Relaxed structures: amorphous B54Si46 oxynitride with 11% N

A learned potential made each cell by melting and quenching, and DFT then relaxed it at 0 K.

A cell of the glass, with its volume free (B21N7O57Si18), relaxed in r2SCAN+rVV10:
103
Lattice="11.2504 0 0 0 11.2504 0 0 0 11.2504" pbc="T T T"
O 0.384 0.533 0.134
N 0.908 3.145 0.098
O 6.759 4.94 0.073
O 2.915 1.224 0.197
B 8.662 10.352 0.202
B 1.897 7.307 0.421
O 7.315 10.545 0.431
O 1.476 6.016 0.507
Si 4.605 7.084 0.53
Si 5.329 4.318 0.558
O 4.25 5.512 0.632
O 7.765 7.291 0.556
B 10.429 0.807 0.702
O 3.155 7.764 0.738
Si 6.633 0.685 0.993
B 10.965 3.121 0.97
O 9.553 11.048 0.959
Si 1.278 4.532 1.077
O 10.124 2.074 1.169
O 5.101 0.458 1.435
Si 3.55 0.853 1.644
B 7.047 7.786 1.608
O 10.998 4.299 1.706
O 5.663 7.648 1.664
N 5.37 3.685 2.085
O 2.435 4.212 2.127
O 7.49 1.261 2.23
O 2.848 10.754 2.198
O 7.746 8.391 2.591
O 3.261 2.027 2.725
B 6.321 3.688 2.942
B 3.115 3.373 2.965
O 0.93 9.497 3.498
Si 2.49 10.018 3.572
O 9.829 9.584 3.724
Si 7.472 1.733 3.779
O 7.268 3.413 3.776
B 11.045 10.166 3.846
O 3.455 8.777 3.858
Si 8.425 8.823 3.967
O 3.401 3.912 4.199
O 4.142 6.534 4.206
N 11.178 0.324 4.389
O 6.077 1.149 4.355
B 4.311 7.88 4.431
B 9.966 0.949 4.528
N 8.801 1.433 4.692
O 7.396 9.862 4.672
Si 3.198 5.385 4.844
O 2.533 11.104 4.797
O 1.657 5.961 4.872
O 8.562 7.53 4.923
O 5.337 8.29 5.241
Si 1.195 0.313 5.597
B 5.629 0.909 5.613
Si 6.214 9.543 5.741
O 10.608 6.859 5.854
B 9.244 6.968 5.968
O 5.335 10.871 5.992
Si 0.907 6.661 6.142
O 3.606 5.171 6.397
O 0.64 10.259 6.415
O 5.545 1.928 6.506
O 1.611 8.085 6.475
O 1.49 1.579 6.557
B 1.603 9.393 6.832
O 7.048 9.224 7.121
N 8.607 6.513 7.167
O 1.247 5.762 7.461
O 2.652 9.916 7.53
Si 2.707 5.092 7.737
O 6.003 6.446 7.666
B 8.006 9.992 7.689
B 5.05 1.814 7.778
Si 2.285 1.974 7.945
B 7.336 6.347 7.895
O 9.271 9.553 7.929
O 7.695 0.065 8.041
O 3.778 1.371 7.978
O 2.427 3.569 8.139
O 4.335 8.375 8.132
B 9.088 6.679 8.546
B 3.233 9.094 8.452
Si 4.856 6.951 8.736
B 8.492 0.79 8.799
O 5.877 2.123 8.808
O 3.584 5.921 8.827
O 10.121 7.396 9.064
O 1.493 1.41 9.22
N 7.914 6.22 9.239
Si 10.031 9.009 9.269
O 0.322 9.517 9.311
O 9.281 1.355 9.537
O 2.634 8.938 9.671
B 1.318 8.947 10.065
B 5.772 2.345 10.151
N 5.513 7.158 10.296
O 9.069 9.478 10.476
O 4.887 3.269 10.635
Si 7.048 6.396 10.654
Si 1.467 1.621 10.822
O 6.642 1.691 10.973
O 0.989 8.222 11.172

A cell of the glass, with its volume free (B21N7O57Si18), relaxed in r2SCAN+rVV10:
103
Lattice="11.0935 0 0 0 11.0935 0 0 0 11.0935" pbc="T T T"
O 5.45 2.291 0.044
O 4.461 8.735 0.073
O 0.874 0.53 0.232
O 1.857 8.225 0.17
O 9.404 1.107 0.572
Si 4.535 3.482 0.665
O 3.56 6.311 1.017
O 1.343 4.624 1.145
O 9.823 4.517 1.152
O 5.552 4.63 1.228
O 7.38 10.71 1.162
Si 10.844 1.016 1.301
N 10.45 8.033 1.257
B 9.459 7.243 1.351
O 8.472 6.413 1.588
Si 0.981 8.128 1.551
B 8.704 5.044 1.703
O 0.19 2.428 1.892
O 3.702 2.882 1.928
Si 0.058 4.019 1.941
B 2.892 6.077 2.22
B 6.828 11.024 2.343
O 7.815 4.291 2.398
N 1.872 7.014 2.533
O 10.587 0.127 2.63
Si 6.269 4.737 2.695
O 5.657 10.503 2.703
N 1.318 9.321 2.773
O 7.54 0.861 3.212
O 3.913 8.943 3.165
N 3.312 5.208 3.346
Si 3.909 3.569 3.39
O 10.941 4.412 3.49
O 6.217 6.165 3.459
Si 2.451 8.271 3.537
O 5.545 3.604 3.617
B 4.795 9.894 3.585
Si 0.424 10.389 3.647
B 8.46 1.617 3.659
O 9.327 2.357 4.175
O 3.199 2.694 4.532
O 1.523 11.061 4.715
Si 10.437 3.597 4.84
O 10.619 9.805 4.926
O 4.857 10.242 4.914
Si 3.091 5.804 4.989
Si 6.024 6.558 5.038
N 2.507 7.468 5.078
O 5.84 8.16 5.171
O 0.62 2.67 5.27
Si 2.128 3.052 5.717
N 4.662 5.771 5.704
O 2.227 4.691 5.829
O 7.381 6.146 5.822
B 5.199 9.221 5.758
N 9.622 4.44 5.931
Si 0.731 10.304 5.953
B 2.184 7.912 6.414
O 1.534 9.1 6.66
B 4.787 5.075 6.963
O 0.339 0.303 7.054
O 2.541 2.288 7.082
O 5.717 4.072 7.069
B 9.895 5.139 7.063
B 7.68 6.371 7.122
O 4.944 9.28 7.095
O 3.642 0.17 7.315
O 2.489 7.13 7.486
O 8.917 6.061 7.664
B 2.86 1.175 7.825
O 11.069 5.092 7.826
O 6.742 6.994 7.917
B 4.372 10.259 7.891
O 9.454 10.542 8.011
B 10.513 0.3 8.057
B 5.989 3.295 8.127
O 4.025 5.352 8.056
O 5.415 2.038 8.405
B 3.32 6.496 8.36
O 9.549 8.307 8.59
B 9.284 9.565 8.982
O 2.343 0.998 9.093
O 10.74 1.102 9.125
B 0.195 5.631 9.053
O 6.886 3.553 9.176
B 9.287 7.041 9.185
B 6.993 7.483 9.192
O 4.545 10.143 9.247
O 3.57 7.04 9.571
O 1.423 5.391 9.671
O 10.373 6.366 9.724
O 6.253 8.511 9.661
Si 6.317 2.111 9.797
Si 1.03 1.38 9.927
O 8.068 7.003 9.882
O 7.385 0.945 9.989
B 5.088 9.116 10.001
O 1.014 2.936 10.303
O 8.916 9.92 10.264
O 3.441 3.972 10.673
Si 1.845 4.249 10.713
Si 8.309 0.111 11.016
Si 3.333 7.571 11.067

A cell of the glass, with its volume free (B21N7O57Si18), relaxed in r2SCAN+rVV10:
103
Lattice="11.1123 0 0 0 11.1123 0 0 0 11.1123" pbc="T T T"
Si 1.669 9.466 0.058
O 2.445 10.82 0.051
Si 10.395 1.789 0.394
O 2.988 1.949 0.414
O 7.784 6.975 0.353
O 7.236 0.512 0.522
O 6.289 9.073 0.478
O 8.82 2.238 0.618
O 9.78 8.261 0.594
Si 5.85 10.552 0.864
O 0.27 2.896 0.996
Si 3.768 3.207 0.998
O 3.298 6.407 1.079
B 8.807 7.46 1.116
O 10.429 0.348 1.171
B 7.857 1.6 1.3
O 1.615 8.901 1.592
O 5 2.595 1.916
N 2.636 3.988 2.038
Si 1.193 3.114 2.328
O 5.622 10.641 2.431
Si 3.114 5.575 2.467
O 8.918 7.176 2.454
N 7.495 1.865 2.667
Si 10.158 11.071 2.73
O 1.483 1.592 2.84
O 6.626 4.371 2.996
O 8.801 10.192 2.974
Si 6.096 2.831 3.066
B 5.938 5.554 3.131
Si 1.628 9.542 3.065
O 4.58 5.583 3.173
O 6.693 6.684 3.205
O 2.729 10.71 3.249
O 0.232 3.916 3.359
B 8.054 6.729 3.412
O 0.214 10.239 3.403
B 2.488 0.927 3.471
O 9.804 1.374 3.454
O 2.033 6.188 3.464
B 8.524 1.787 3.716
B 5.937 10.325 3.738
O 6.931 9.466 4.141
O 1.871 8.424 4.198
B 8.279 9.693 4.155
O 3.253 1.596 4.37
B 1.634 7.1 4.384
O 8.594 6.437 4.64
N 5.679 2.52 4.719
B 0.042 3.781 4.699
O 5.247 10.93 4.717
O 8.248 2.048 5.021
Si 4.613 1.238 5.158
O 9.977 4.216 5.233
O 9.06 9.451 5.251
O 1.034 3.231 5.456
O 0.972 6.66 5.502
Si 7.017 2.844 5.737
Si 8.805 5.23 5.676
O 7.416 4.404 5.807
B 9.19 9.168 6.592
O 4.411 1.05 6.732
B 1.228 2.643 6.676
O 2.867 5.733 7.027
Si 1.342 6.291 7.022
O 10.39 8.623 7.001
O 6.784 2.297 7.243
O 2.47 2.595 7.199
O 9.273 5.727 7.158
O 0.204 2.015 7.337
O 8.199 9.479 7.49
O 0.409 5.058 7.579
B 10.187 4.884 7.777
O 8.901 1.457 7.908
Si 3.505 1.593 7.962
B 7.6 1.75 8.165
N 1.12 7.537 8.21
B 10.901 8.154 8.189
B 3.425 5.448 8.254
O 4.343 4.449 8.401
Si 10.207 2.245 8.452
O 9.772 3.82 8.536
O 2.866 0.363 8.841
B 7.779 9.326 8.77
O 7.077 8.242 9.193
N 4.251 2.22 9.342
B 2.109 7.387 9.296
O 10.049 8.109 9.3
O 7.122 1.489 9.443
N 2.994 6.233 9.387
B 4.354 3.608 9.539
O 7.947 10.361 9.717
O 10.617 1.678 9.914
B 7.474 0.419 10.153
O 2.333 8.297 10.278
Si 3.446 0.825 10.381
B 10.345 8.652 10.527
O 5.347 6.807 10.571
O 0.175 9.624 10.555
Si 6.607 7.763 10.684
Si 3.979 5.961 10.783
O 4.874 0.074 10.912
N 4.3 4.262 10.858

A cell of the glass, with its volume free (B21N7O55Si17), relaxed in r2SCAN+rVV10:
100
Lattice="11.0643 0 0 0 11.0643 0 0 0 11.0643" pbc="T T T"
O 7.502 3.796 0.039
Si 8.094 10.944 0.059
O 4.105 6.026 0.423
O 2.743 2.322 0.675
B 5.556 0.209 0.829
O 9.449 10.907 0.942
O 6.82 10.799 1.043
O 5.462 4.185 1.083
O 9.576 2.461 1.161
O 1.838 8.031 1.173
B 4.431 5.032 1.308
O 5.049 1.246 1.57
Si 3.415 1.305 1.748
Si 9.826 1.059 1.976
N 2.734 10.937 2.062
O 10.972 6.786 2.323
O 0.242 0.867 2.523
N 3.687 4.937 2.522
O 8.639 7.042 2.506
Si 1.115 7.83 2.594
B 9.781 6.304 2.721
Si 1.392 10.854 3.005
O 8.781 0.976 3.213
O 3.218 2.465 3.201
B 7.547 6.793 3.289
N 0.614 9.302 3.342
B 3.283 3.879 3.385
O 9.686 5.101 3.393
O 6.59 7.745 3.414
O 2.157 7.075 3.595
Si 3.327 6.019 3.856
B 8.284 10.937 3.851
O 7.457 5.623 4.044
O 9.018 9.799 4.086
B 8.584 4.836 4.197
O 6.99 10.998 4.237
O 1.872 0.436 4.475
O 4.558 0.889 4.578
O 4.51 6.775 4.632
Si 10.465 9.269 4.593
Si 3.08 1.464 4.653
N 2.972 4.536 4.652
Si 5.639 7.914 4.723
O 4.991 9.385 4.744
Si 5.625 10.853 5.033
O 10.27 7.733 5.165
N 8.816 3.919 5.284
O 11.058 2.89 5.633
B 10.259 3.994 5.637
B 3.379 3.832 5.826
O 10.889 10.295 5.762
N 2.772 2.507 5.945
O 6.485 3.539 5.99
O 10.751 5.225 6.008
O 6.497 7.745 6.082
B 7.848 3.433 6.226
Si 10.192 6.692 6.436
O 5.861 0.062 6.597
Si 1.203 2.341 6.597
O 4.333 4.294 6.679
B 5.694 4.424 6.667
B 0.689 10.597 6.772
O 1.158 0.78 6.978
O 8.662 6.577 6.976
Si 7.095 6.823 7.272
O 8.212 2.9 7.446
O 6.266 5.448 7.371
B 6.445 10.356 7.543
O 0.085 7.186 7.637
O 1.097 9.637 7.664
O 7.805 10.349 7.664
O 0.989 3.158 7.997
O 10.052 1.454 8.138
B 9.155 2.509 8.311
O 9.696 9.188 8.33
O 5.643 9.586 8.327
Si 0.12 8.6 8.424
O 6.86 7.563 8.703
B 8.556 9.799 8.668
Si 0.058 2.375 9.081
B 5.975 8.52 9.136
O 3.309 2.336 9.473
N 9.682 3.228 9.541
O 3.456 4.647 9.642
B 4.107 3.447 9.677
O 5.46 3.343 9.919
O 2.515 6.765 9.931
O 0.588 8.454 9.952
O 8.121 9.83 9.971
O 1.052 1.745 10.184
B 3.393 5.82 10.337
O 5.296 8.472 10.312
O 3.058 9.313 10.314
O 7.992 1.348 10.426
B 2.366 2.098 10.436
B 4.38 9.511 10.514
Si 2.01 8.139 10.645
Si 8.717 2.761 10.864
O 4.753 10.76 10.913
B 6.144 3.783 11.027

A cell of the glass, with its volume free (B21N7O57Si18), relaxed in r2SCAN+rVV10:
103
Lattice="11.0411 0 0 0 11.0411 0 0 0 11.0411" pbc="T T T"
O 7.003 3.644 0.097
O 8.937 5.152 0.442
O 2.956 1.065 0.508
Si 4.876 6.982 0.466
B 1.822 1.421 0.78
B 7.924 4.368 0.865
B 10.866 2.908 1.118
O 3.413 7.265 1.125
O 10.022 8.494 1.111
O 8.427 10.267 1.129
O 5.45 10.76 1.068
O 0.636 1.768 1.191
Si 2.722 8.736 1.16
B 6.461 3.465 1.391
O 5.881 6.553 1.678
B 9.4 9.533 1.738
O 5.343 2.862 1.78
B 0.052 7.958 1.804
O 1.252 8.581 1.78
B 4.439 10.768 2.001
O 3.557 9.727 2.131
O 10.172 3.245 2.205
O 7.449 4.139 2.152
O 10.935 6.786 2.484
B 6.33 6.95 2.917
O 4.367 0.703 2.966
O 9.813 9.797 3.022
Si 4.968 2.181 3.213
O 6.861 8.216 3.176
O 9.343 1.347 3.308
B 10.12 2.453 3.357
B 0.174 6.516 3.794
O 3.866 3.126 3.948
O 6.225 6.062 3.94
O 6.344 2.02 4.056
O 0.576 5.253 4.092
Si 9.367 10.947 4.07
O 10.863 2.765 4.437
N 7.737 10.604 4.506
Si 7.023 9.026 4.6
O 0.006 7.49 4.739
Si 6.896 0.939 5.134
B 6.758 5.683 5.125
Si 0.441 4.072 5.178
O 8.03 5.153 5.172
O 5.511 9.192 5.198
O 10.476 11.031 5.24
Si 3.504 3.861 5.352
O 3.856 5.453 5.415
O 7.88 8.093 5.626
O 1.923 3.701 5.705
B 4.906 10.285 5.773
O 5.598 0.408 5.944
O 7.92 1.736 6.104
O 3.612 10.282 6.137
Si 0.454 7.968 6.228
O 10.38 4.46 6.308
O 6.032 5.797 6.306
N 1.354 9.419 6.263
O 4.533 3.235 6.443
Si 0.518 10.901 6.437
B 4.67 5.766 6.506
Si 8.843 4.925 6.569
O 1.6 1.051 6.713
B 2.751 9.372 6.655
O 1.413 6.79 6.833
O 10.113 8.376 7.012
Si 8.577 7.836 7.071
O 8.819 6.289 7.398
O 8.039 3.931 7.527
O 3.237 8.459 7.546
Si 7.765 2.362 7.6
N 4.07 5.987 7.822
O 10.744 10.976 7.84
Si 2.657 6.974 7.925
O 8.205 10.504 7.865
Si 4.842 2.787 7.976
O 6.278 2.056 8.122
Si 2.139 1.284 8.255
O 3.641 1.824 8.347
O 7.587 8.335 8.292
Si 9.415 0.287 8.604
O 8.953 1.828 8.564
B 7.565 9.631 8.712
O 4.93 4.042 8.983
O 2.214 10.868 8.978
N 1.129 2.354 9.073
B 4.605 5.357 9.055
N 1.973 6.776 9.437
O 4.475 10.438 9.659
B 0.828 6.401 9.842
B 3.117 10.26 9.808
B 0.486 3.075 9.878
N 7.175 10.113 10.041
O 9.499 10.838 10.154
O 4.769 5.937 10.291
O 10.696 6.065 10.301
O 2.611 9.384 10.732
Si 5.615 9.935 10.709
B 8.356 10.422 10.811
N 10.837 3.685 10.936
B 10.126 4.968 10.909
O 5.425 8.359 10.917

A cell of the glass, with its volume free (B21N7O57Si18), relaxed in r2SCAN+rVV10:
103
Lattice="11.0819 0 0 0 11.0819 0 0 0 11.0819" pbc="T T T"
O 2.394 7.134 0.026
O 6.414 10.382 0.031
O 4.241 1.059 0.16
B 1.351 7.216 0.923
Si 7.734 9.884 0.896
O 0.817 8.438 1.247
O 1.248 11.046 1.242
B 4.9 0.811 1.339
Si 10.129 6.08 1.322
O 0.688 6.103 1.379
Si 6.002 7.643 1.356
O 9.703 4.489 1.461
O 8.24 0.093 1.723
O 6.003 1.552 1.701
O 4.643 8.411 1.822
N 7.393 8.547 1.887
O 6.099 6.172 2.014
Si 1.121 9.738 2.17
O 4.443 10.982 2.254
Si 7.338 1.159 2.527
O 8.226 2.512 2.59
N 9.298 6.792 2.615
Si 9.399 3.56 2.731
Si 4.075 9.525 2.83
B 8.254 7.987 3.009
O 2.471 9.412 2.966
O 10.762 2.856 3.237
O 11.003 10.039 3.185
B 6.116 6.051 3.437
B 1.012 3.03 3.516
B 8.634 6.038 3.577
O 1.581 4.253 3.701
O 1.746 1.891 3.763
O 6.286 4.665 3.902
O 7.102 0.52 3.99
N 7.503 6.86 3.979
O 8.815 8.939 3.972
N 8.772 4.6 4.115
O 5.015 6.658 4.099
O 4.595 9.273 4.359
Si 10.315 9.277 4.433
B 7.301 4.111 4.544
B 1.09 5.229 4.518
O 0.055 7.902 4.705
O 1.781 6.346 4.802
B 1.627 1.397 5.017
Si 4.986 7.886 5.117
O 10.972 5.032 5.177
O 1.542 0.088 5.291
B 6.674 0.563 5.276
B 9.781 4.428 5.264
B 7.472 7.336 5.364
B 1.109 7.406 5.389
O 5.574 1.336 5.636
N 7.192 3.16 5.602
O 6.462 8.115 5.786
O 10.547 10.163 5.806
O 1.403 2.318 6.074
B 5.884 2.588 6.086
O 8.41 6.848 6.242
O 9.476 3.631 6.309
B 0.653 10.68 6.255
O 7.362 11.012 6.283
O 4.064 7.425 6.353
B 8.277 2.946 6.527
O 1.503 7.911 6.594
B 2.044 3.213 6.767
O 5.132 3.159 7.029
N 2.669 4.111 7.438
Si 2.949 7.936 7.361
O 8.225 2.02 7.533
O 1.009 10.804 7.566
O 7.296 4.902 7.736
O 3.279 9.491 7.654
Si 7.777 0.467 7.77
Si 8.135 6.338 7.765
Si 4.178 3.882 8.127
O 8.996 10.642 8.33
B 6.252 5.598 8.405
O 9.587 6.296 8.415
Si 2.424 10.614 8.389
O 3.393 0.817 8.605
O 4.983 5.219 8.579
N 6.814 6.9 8.683
O 2.983 7.192 8.79
O 6.655 0.412 8.968
O 6.25 9.19 9.065
O 10.507 8.661 9.219
O 0.839 6.491 9.454
Si 10.43 7.071 9.54
O 4.046 3.096 9.553
B 6.311 7.906 9.565
Si 9.771 10.052 9.616
B 6.4 10.371 9.729
B 2.094 6.933 9.788
O 1.974 10.209 9.904
Si 3.425 1.694 10.004
O 10.708 0.15 10.215
O 1.841 1.702 10.463
Si 1.141 0.257 10.756
O 5.949 7.565 10.825
O 8.798 9.57 10.807
O 9.73 6.72 10.971
